Relaxed structures: F-43m AlSb(110) on Fm-3m LiBr(110)

3 cells of AlSb(110) on 4 of LiBr(110), with [1-1-2] along [1-10]; the film is strained by +1.9% and +1.9% in the plane and −1.1% along its normal. The learned potential PET-MAD placed the film on the substrate, for up to three pairs of terminations. DFT then relaxed up to 6 Å on each side of the interface, with the rest of the substrate held and the rest of the film rigid, and the same atoms of each slab alone.

The interface (33 Al, 40 Br, 40 Li and 33 Sb atoms), relaxed in r2SCAN+rVV10:
146
Lattice="7.6956 0 0 0 10.8832 0 0 0 56" pbc="T T F"
Br 1.933 5.436 6.808
Br 5.78 5.436 6.808
Br 1.933 10.878 6.808
Br 5.78 10.878 6.808
Li 1.927 2.721 7.182
Li 5.775 2.721 7.182
Li 1.927 8.163 7.182
Li 5.775 8.163 7.182
Li 0.011 0.007 8.58
Li 3.859 0.007 8.58
Li 0.011 5.448 8.58
Li 3.859 5.448 8.58
Br 0.003 2.724 8.807
Br 3.851 2.724 8.807
Br 0.003 8.165 8.807
Br 3.851 8.165 8.807
Br 1.923 5.437 10.691
Br 5.771 5.437 10.691
Br 1.923 10.878 10.691
Br 5.771 10.878 10.691
Li 1.925 2.723 10.778
Li 5.773 2.723 10.778
Li 1.925 8.165 10.778
Li 5.773 8.165 10.778
Li 0 0 12.601
Li 3.848 0 12.601
Br 0 2.721 12.601
Br 3.848 2.721 12.601
Li 0 5.442 12.601
Li 3.848 5.442 12.601
Br 0 8.162 12.601
Br 3.848 8.162 12.601
Br 1.924 0 14.525
Br 5.772 0 14.525
Li 1.924 2.721 14.525
Li 5.772 2.721 14.525
Br 1.924 5.442 14.525
Br 5.772 5.442 14.525
Li 1.924 8.162 14.525
Li 5.772 8.162 14.525
Li 0 0 16.449
Li 3.848 0 16.449
Br 0 2.721 16.449
Br 3.848 2.721 16.449
Li 0 5.442 16.449
Li 3.848 5.442 16.449
Br 0 8.162 16.449
Br 3.848 8.162 16.449
Br 1.924 0 18.373
Br 5.772 0 18.373
Li 1.924 2.721 18.373
Li 5.772 2.721 18.373
Br 1.924 5.442 18.373
Br 5.772 5.442 18.373
Li 1.924 8.162 18.373
Li 5.772 8.162 18.373
Br 3.843 2.711 20.186
Br 7.685 8.19 20.226
Li 0.006 0.028 20.313
Li 7.672 5.449 20.34
Li 3.838 5.487 20.346
Li 3.889 10.837 20.328
Br 7.68 2.716 20.383
Br 3.837 8.169 20.409
Li 2.034 2.825 22.02
Li 5.581 2.832 22.119
Li 1.72 8.101 22.129
Br 1.862 5.452 22.192
Br 5.772 5.486 22.23
Li 5.998 8.19 22.208
Br 5.824 10.881 22.193
Br 1.894 10.851 22.322
Li 3.989 0.48 23.698
Br 3.717 2.844 23.861
Li 7.689 5.563 23.97
Br 0.055 8.037 24.136
Li 1.082 10.14 24.935
Br 6.957 3.493 25.375
Br 3.578 9.97 25.596
Li 4.558 4.351 25.707
Sb 5.025 6.971 27.294
Sb 7.451 10.773 27.271
Sb 2.486 3.469 27.438
Al 7.68 2.539 27.602
Al 5.015 9.659 27.607
Al 2.705 6.003 28.102
Al 1 9.942 29.497
Al 3.681 2.576 29.619
Sb 6.214 3.505 29.614
Al 6.162 6.186 29.57
Sb 0.965 7.229 29.63
Sb 3.586 10.75 29.587
Al 2.345 6.231 31.75
Sb 4.9 7.138 31.742
Al 4.901 9.845 31.742
Sb 7.456 10.764 31.738
Al 7.505 2.58 31.765
Sb 2.352 3.512 31.756
Al 3.635 2.592 33.901
Sb 6.178 3.514 33.902
Al 6.2 6.22 33.901
Sb 1.047 7.142 33.902
Al 1.069 9.848 33.901
Sb 3.612 10.769 33.902
Al 7.482 2.592 36.057
Sb 2.33 3.514 36.057
Al 2.352 6.22 36.057
Sb 4.895 7.142 36.057
Al 4.917 9.848 36.057
Sb 7.46 10.769 36.057
Al 3.635 2.592 38.212
Sb 6.178 3.514 38.213
Al 6.2 6.22 38.212
Sb 1.047 7.142 38.213
Al 1.069 9.848 38.212
Sb 3.612 10.769 38.213
Al 7.482 2.592 40.368
Sb 2.33 3.514 40.368
Al 2.352 6.22 40.368
Sb 4.895 7.142 40.368
Al 4.917 9.848 40.368
Sb 7.46 10.769 40.368
Al 3.635 2.592 42.523
Sb 6.178 3.514 42.524
Al 6.2 6.22 42.523
Sb 1.047 7.142 42.524
Al 1.069 9.848 42.523
Sb 3.612 10.769 42.524
Al 7.491 2.587 44.668
Sb 2.347 3.505 44.691
Al 2.36 6.215 44.668
Sb 4.913 7.132 44.691
Al 4.926 9.843 44.668
Sb 7.478 10.76 44.691
Sb 6.145 3.533 46.807
Sb 1.015 7.161 46.807
Sb 3.58 10.789 46.807
Al 3.605 2.61 46.911
Al 6.17 6.238 46.911
Al 1.04 9.865 46.911
Al 0.153 2.319 48.42
Al 2.718 5.947 48.42
Al 5.284 9.574 48.42
Sb 2.454 3.414 49.191
Sb 5.019 7.042 49.191
Sb 7.584 10.669 49.191

The strained slab of F-43m AlSb(110) alone (33 Al and 33 Sb atoms), relaxed in r2SCAN+rVV10:
66
Lattice="7.6956 0 0 0 10.8832 0 0 0 35.84" pbc="T T F"
Sb 2.456 3.415 6.944
Sb 5.024 7.042 6.945
Sb 7.587 10.669 6.943
Al 0.155 2.32 7.713
Al 2.722 5.949 7.715
Al 5.285 9.576 7.714
Al 3.607 2.614 9.225
Al 6.172 6.242 9.225
Al 1.042 9.87 9.224
Sb 6.149 3.537 9.327
Sb 1.019 7.165 9.327
Sb 3.584 10.793 9.328
Sb 2.346 3.509 11.443
Sb 4.912 7.138 11.444
Sb 7.478 10.765 11.442
Al 7.494 2.59 11.465
Al 2.363 6.218 11.464
Al 4.929 9.846 11.465
Al 3.635 2.597 13.607
Sb 6.178 3.518 13.607
Al 6.201 6.224 13.607
Sb 1.048 7.146 13.607
Al 1.07 9.852 13.607
Sb 3.613 10.774 13.607
Al 7.483 2.597 15.762
Sb 2.331 3.518 15.763
Al 2.353 6.224 15.762
Sb 4.896 7.146 15.763
Al 4.918 9.852 15.762
Sb 7.461 10.774 15.763
Al 3.635 2.597 17.918
Sb 6.178 3.518 17.918
Al 6.201 6.224 17.918
Sb 1.048 7.146 17.918
Al 1.07 9.852 17.918
Sb 3.613 10.774 17.918
Al 7.483 2.597 20.073
Sb 2.331 3.518 20.074
Al 2.353 6.224 20.073
Sb 4.896 7.146 20.074
Al 4.918 9.852 20.073
Sb 7.461 10.774 20.074
Al 3.635 2.597 22.229
Sb 6.178 3.518 22.229
Al 6.201 6.224 22.229
Sb 1.048 7.146 22.229
Al 1.07 9.852 22.229
Sb 3.613 10.774 22.229
Al 7.492 2.591 24.374
Sb 2.348 3.509 24.396
Al 2.361 6.219 24.374
Sb 4.913 7.136 24.396
Al 4.926 9.847 24.374
Sb 7.479 10.764 24.396
Sb 6.146 3.538 26.513
Sb 1.016 7.165 26.513
Sb 3.581 10.793 26.513
Al 3.606 2.614 26.617
Al 6.171 6.242 26.617
Al 1.041 9.87 26.617
Al 0.154 2.323 28.126
Al 2.719 5.951 28.126
Al 5.285 9.578 28.126
Sb 2.455 3.418 28.897
Sb 5.02 7.046 28.897
Sb 7.585 10.674 28.897
